Relaxed surfaces of BaSnLiAgS4 (I-4)

Miller indices refer to the conventional cell with roughly a = 6.9 Å, c = 8.1 Å. A slab's termination, or an adsorbate's site, needn't be the most stable one. Unless it was free, the lattice is the bulk crystal's, which may come from another functional.

A (001) slab (6 Ag, 6 Ba, 6 Li, 24 S and 6 Sn atoms), relaxed in r2SCAN+rVV10 with the first 20 atoms held:
48
Lattice="6.8471 0 0 0 13.6942 0 0 0 28.093" pbc="T T F"
Ag 3.424 0 11.998
Li 0 3.424 11.998
Ag 3.424 6.847 11.998
Li 0 10.271 11.998
S 1.994 2.09 12.664
S 4.853 4.757 12.664
S 1.994 8.937 12.664
S 4.853 11.604 12.664
Ba 0 0 14.046
Sn 3.424 3.424 14.046
Ba 0 6.847 14.046
Sn 3.424 10.271 14.046
S 4.757 1.994 15.429
S 2.09 4.853 15.429
S 4.757 8.841 15.429
S 2.09 11.7 15.429
Li 3.424 0 16.095
Ag 0 3.424 16.095
Li 3.424 6.847 16.095
Ag 0 10.271 16.095
S 1.3 1.443 8.512
S 1.569 8.117 8.55
Ag 0.02 3.439 8.585
S 5.507 5.355 8.599
S 4.969 12.509 8.575
Li 2.918 13.51 9.177
Sn 6.605 0.018 9.769
Sn 0.118 6.847 9.833
Ba 3.474 10.005 9.96
Ba 3.4 3.586 10.067
S 1.378 12.326 10.963
S 5.474 1.457 11.335
S 5.567 8.192 11.321
S 1.325 5.424 11.405
S 1.412 8.175 16.708
S 5.455 5.584 16.821
S 5.417 12.328 16.787
S 1.397 1.331 16.937
Ba 3.451 10.113 17.964
Ba 3.423 3.589 18.121
Sn 0.087 6.86 18.291
Sn 6.745 13.69 18.252
S 1.467 5.463 19.537
S 5.627 8.505 19.485
S 1.372 12.176 19.516
Ag 3.329 13.546 19.497
S 5.24 1.244 19.632
Li 0.126 10.242 20.083

A (100) slab (4 Ag, 4 Ba, 4 Li, 16 S and 4 Sn atoms), relaxed in r2SCAN+rVV10:
32
Lattice="6.8471 0 0 0 8.1953 0 0 0 28.9293" pbc="T T F"
S 1.987 1.557 7.863
S 4.638 6.633 7.891
Sn 3.31 8.178 9.084
Ba 3.343 4.104 9.319
Ag 0.108 1.567 9.424
Li 6.419 6.666 9.469
S 4.791 1.327 10.54
S 1.828 6.841 10.491
S 5.411 5.474 11.367
S 1.476 2.756 11.487
Ag 3.291 6.034 12.639
Li 3.487 2.088 12.716
Ba 6.844 0.031 12.797
Sn 6.831 4.117 12.76
S 5.439 2.706 14.091
S 1.302 5.541 14.174
S 2.121 1.444 14.756
S 4.832 6.803 14.838
Ba 3.426 4.129 16.132
Sn 3.439 0.019 16.169
Li 6.784 6.186 16.214
Ag 0.132 1.936 16.29
S 1.948 6.854 17.442
S 4.859 1.376 17.562
S 1.596 2.743 18.438
S 5.479 5.424 18.389
Li 3.852 2.568 19.46
Ag 3.316 5.665 19.506
Ba 0.081 0.006 19.61
Sn 0.114 4.08 19.845
S 5.633 2.535 21.038
S 1.437 5.654 21.066

A (101) slab (6 Ag, 6 Ba, 6 Li, 24 S and 6 Sn atoms), relaxed in r2SCAN+rVV10 with the first 22 atoms held:
48
Lattice="6.8471 0 0 0 10.6792 0 0 0 31.5635" pbc="T T F"
S 1.334 3.289 12.511
S 4.757 8.629 12.511
Ba 3.424 0.95 13.155
Ba 0 6.289 13.155
S 4.853 3.888 13.872
S 1.429 9.228 13.872
Li 0 2.522 14.468
Li 3.424 7.861 14.468
S 5.513 0.732 15.572
S 2.09 6.072 15.572
Sn 3.424 4.094 15.782
Sn 0 9.434 15.782
S 1.994 2.178 15.919
S 5.418 7.517 15.919
Ag 3.424 0.327 17.095
Ag 0 5.666 17.095
S 4.757 4.239 17.765
S 1.334 9.579 17.765
Ba 0 1.899 18.409
Ba 3.424 7.239 18.409
S 1.429 4.837 19.126
S 4.853 10.177 19.126
Ba 0 0.181 8.299
S 1.294 2.977 8.54
S 4.973 8.477 8.579
Li 6.604 6.879 9.393
Li 3.095 2.001 9.761
S 5.391 5.16 10.409
S 2.113 10.484 10.379
Sn 6.824 3.274 10.505
Sn 3.495 8.461 10.457
S 5.325 1.36 10.618
S 1.892 6.708 10.578
Ag 3.276 4.758 11.735
Ag 0.002 9.975 11.805
Li 3.423 3.513 19.681
Li 6.818 8.798 19.85
S 2.037 1.521 20.94
S 5.447 6.927 20.972
S 5.449 3.137 21.08
Sn 0.075 5.058 21.108
Sn 3.473 10.212 21.101
S 1.967 8.396 21.177
Ag 6.731 0.832 21.918
Ag 3.292 6.284 21.97
S 1.518 4.956 23.032
S 4.817 10.512 23.073
Ba 3.546 2.685 23.315

A (211) slab (4 Ag, 4 Ba, 4 Li, 16 S and 4 Sn atoms), relaxed in r2SCAN+rVV10 with the first 13 atoms held:
32
Lattice="6.3429 0 0 1.5987 10.5589 0 0 0 26.5912" pbc="T T F"
Ba 5.294 9.999 11.486
S 1.702 5.425 11.647
S 2.049 9.31 11.917
Ag 3.171 3.33 12.203
S 5.501 2.139 12.292
Sn 2.647 7.22 12.92
S 5.032 7.005 12.954
Li 0.524 0.55 13.637
Ba 6.343 4.44 14.354
S 4.349 10.424 14.516
S 3.098 3.751 14.785
Ag 5.819 8.33 15.071
S 1.805 7.139 15.16
Li 5.296 9.604 8.06
S 5.564 0.303 8.734
Ba 2.805 4.998 8.866
S 5.86 4.311 8.961
S 4.446 7.732 9.091
Ag 2.548 9.211 9.252
S 2.409 2.02 10.028
Sn 6.355 2.213 10.029
Li 5.798 6.221 10.661
S 6.051 1.419 15.738
Sn 3.674 1.657 15.843
Li 3.253 5.419 16.666
Ba 2.756 9.573 17.232
S 5.573 4.74 17.501
Ag 0.911 2.97 17.583
S 5.861 8.821 17.688
Sn 6.76 6.69 17.986
S 2.862 1.622 18.08
S 2.598 6.638 18.715

A (121) slab (4 Ag, 4 Ba, 4 Li, 16 S and 4 Sn atoms), relaxed in r2SCAN+rVV10 with the first 13 atoms held:
32
Lattice="6.3429 0 0 -1.5987 10.5589 0 0 0 26.7114" pbc="T T F"
Ba 4.744 6.119 11.486
S 2.854 0.212 11.688
S 1.499 6.87 11.797
Li 4.22 2.229 12.203
S 0.104 3.343 12.252
Sn 2.097 8.898 12.92
S 4.482 9.051 13.075
Ag 1.573 5.009 13.637
Ba 1.049 1.119 14.354
S 3.902 5.771 14.556
S 4.146 1.87 14.665
Li -1.074 7.788 15.071
S 1.152 8.902 15.12
S 0.676 5.157 8.428
Ag 5.276 6.747 8.416
Ba 3.864 0.626 8.837
S 0.602 1.277 8.902
S 3.751 8.401 9.086
Li 1.944 6.916 9.416
Sn 1.087 3.354 10.021
S 3.481 3.478 10.218
Ag -1.141 9.905 10.665
Sn 4.705 3.91 15.865
S 0.761 4.079 15.89
Ag 4.292 0.37 16.717
Ba 2.258 6.613 17.206
S 0.4 0.905 17.483
S -0.971 7.392 17.568
Li 1.797 2.83 17.667
Sn -0.029 9.5 17.885
S 3.818 3.95 18.049
S 2.117 9.531 18.748

A (110) slab (6 Ag, 6 Ba, 6 Li, 24 S and 6 Sn atoms), relaxed in r2SCAN+rVV10:
48
Lattice="8.1953 0 0 0 9.6833 0 0 0 30.3249" pbc="T T F"
S 2.921 5.057 8.117
Li 6.261 2.147 8.202
S 6.629 9.603 8.292
Ag 2.164 2.922 8.689
S 5.502 2.972 10.207
Sn 4.105 4.961 10.207
S 1.406 7.739 10.236
Sn 8.004 9.509 10.211
Ba 0.016 4.973 10.432
S 5.568 6.808 10.445
Ba 4.09 9.583 10.37
S 1.2 1.803 10.493
S 2.729 4.75 12.191
S 6.748 9.594 12.271
Ag 6.203 2.413 12.678
Ag 1.947 7.28 12.702
Li 2.079 2.411 12.763
Li 6.097 7.238 12.786
S 2.731 0.073 13.225
S 6.824 4.887 13.23
S 1.42 2.89 15.127
S 5.501 7.719 15.133
Ba 0 0 15.162
Sn 4.128 0 15.162
S 5.501 1.964 15.191
Sn 0.031 4.842 15.162
Ba 4.095 4.842 15.162
S 1.42 6.793 15.198
S 6.824 4.796 17.095
S 2.731 9.61 17.1
Li 6.097 2.445 17.539
Ag 1.947 2.403 17.623
Li 2.079 7.273 17.562
Ag 6.203 7.27 17.647
S 6.748 0.09 18.054
S 2.729 4.933 18.134
S 1.2 7.88 19.832
S 5.568 2.875 19.88
Ba 0.016 4.71 19.893
Ba 4.09 0.1 19.955
Sn 8.004 0.174 20.114
S 1.406 1.945 20.089
Sn 4.105 4.722 20.118
S 5.502 6.712 20.118
Ag 2.164 6.761 21.636
S 6.629 0.08 22.033
Li 6.261 7.536 22.123
S 2.921 4.626 22.207

A (114) slab (6 Ag, 6 Ba, 6 Li, 24 S and 6 Sn atoms), relaxed in r2SCAN+rVV10 with the first 19 atoms held:
48
Lattice="9.6833 0 0 4.8416 10.5146 0 0 0 27.0463" pbc="T T F"
S 9.751 7.129 11.599
S 11.637 10.245 11.726
S 7.729 10.37 11.674
Ag 7.262 7.819 12.03
Li 12.104 7.819 12.03
Sn 4.842 0.332 12.974
Ba 9.683 0.332 12.974
S 9.616 3.53 13.122
S 4.909 2.67 13.486
S 6.795 5.786 13.613
S 2.888 5.911 13.561
Ag 2.421 3.36 13.917
Li 7.262 3.36 13.917
Sn 4.842 6.388 14.86
Ba 9.683 6.388 14.86
S 9.616 9.586 15.009
S 7.729 1.452 15.447
S 4.909 8.726 15.373
S 1.954 1.328 15.5
S 12.573 8.539 8.014
S 6.943 8.645 8.144
Li 7.344 6.416 8.503
Ag 12.132 6.434 8.973
Sn 4.878 9.176 9.223
Ba 9.775 9.613 9.206
S 4.843 2.062 9.296
Ag 7.282 1.801 9.627
Li 2.45 1.812 9.698
S 7.729 4.454 9.702
S 9.664 0.998 9.795
S 1.978 4.268 9.834
Ba 4.888 4.576 11.01
Sn 9.66 4.793 11.032
S 4.788 7.879 11.29
Li 7.21 9.433 15.616
Ag 12.17 9.446 15.559
Ba 4.855 2.047 16.555
Sn 9.67 1.846 16.85
S 4.784 5.218 17.067
S 9.62 4.249 17.235
Ag 7.272 4.975 17.185
S 7.722 7.652 17.374
Li 11.83 5.148 17.509
S 11.61 7.519 17.468
Sn 9.69 8.898 17.791
Ba 4.824 8.336 18.422
S 9.665 0.724 18.891
S 4.974 0.251 19.081

A (114) slab (6 Ag, 6 Ba, 6 Li, 24 S and 6 Sn atoms), relaxed in r2SCAN+rVV10 with the first 21 atoms held:
48
Lattice="9.6833 0 0 4.8416 10.5146 0 0 0 27.4775" pbc="T T F"
S 9.751 7.129 11.599
S 11.637 10.245 11.726
S 7.729 10.37 11.674
Ag 7.262 7.819 12.03
Li 12.104 7.819 12.03
Sn 4.842 0.332 12.974
Ba 9.683 0.332 12.974
S 9.616 3.53 13.122
S 4.909 2.67 13.486
S 6.795 5.786 13.613
S 2.888 5.911 13.561
Ag 2.421 3.36 13.917
Li 7.262 3.36 13.917
Sn 4.842 6.388 14.86
Ba 9.683 6.388 14.86
S 9.616 9.586 15.009
S 7.729 1.452 15.447
S 4.909 8.726 15.373
S 1.954 1.328 15.5
Li 7.262 9.415 15.804
Ag 12.104 9.415 15.804
S 12.513 8.661 8.04
S 6.818 9.786 8.102
Ag 12.116 6.524 8.994
Sn 4.786 9.4 9.217
Ba 9.644 9.461 9.257
S 4.935 2.041 9.523
Li 2.399 1.581 9.646
S 7.67 4.155 9.809
S 11.667 4.311 9.773
S 9.517 1.211 9.986
Ag 7.197 1.779 10.275
Sn 9.668 4.744 11.035
Ba 4.848 4.717 11.094
S 4.819 7.985 11.199
Ba 4.817 1.876 16.624
Sn 9.673 1.856 16.837
S 4.805 5.097 16.966
Ag 7.353 5.116 17.224
S 9.702 4.235 17.291
S 7.903 7.626 17.285
Li 11.926 5.356 17.591
S 11.754 7.724 17.743
Ba 5.122 8.031 18.41
Li 12.01 10.227 18.591
S 9.431 0.509 18.775
S 4.932 0.092 19.02
Sn 9.606 8.156 19.153
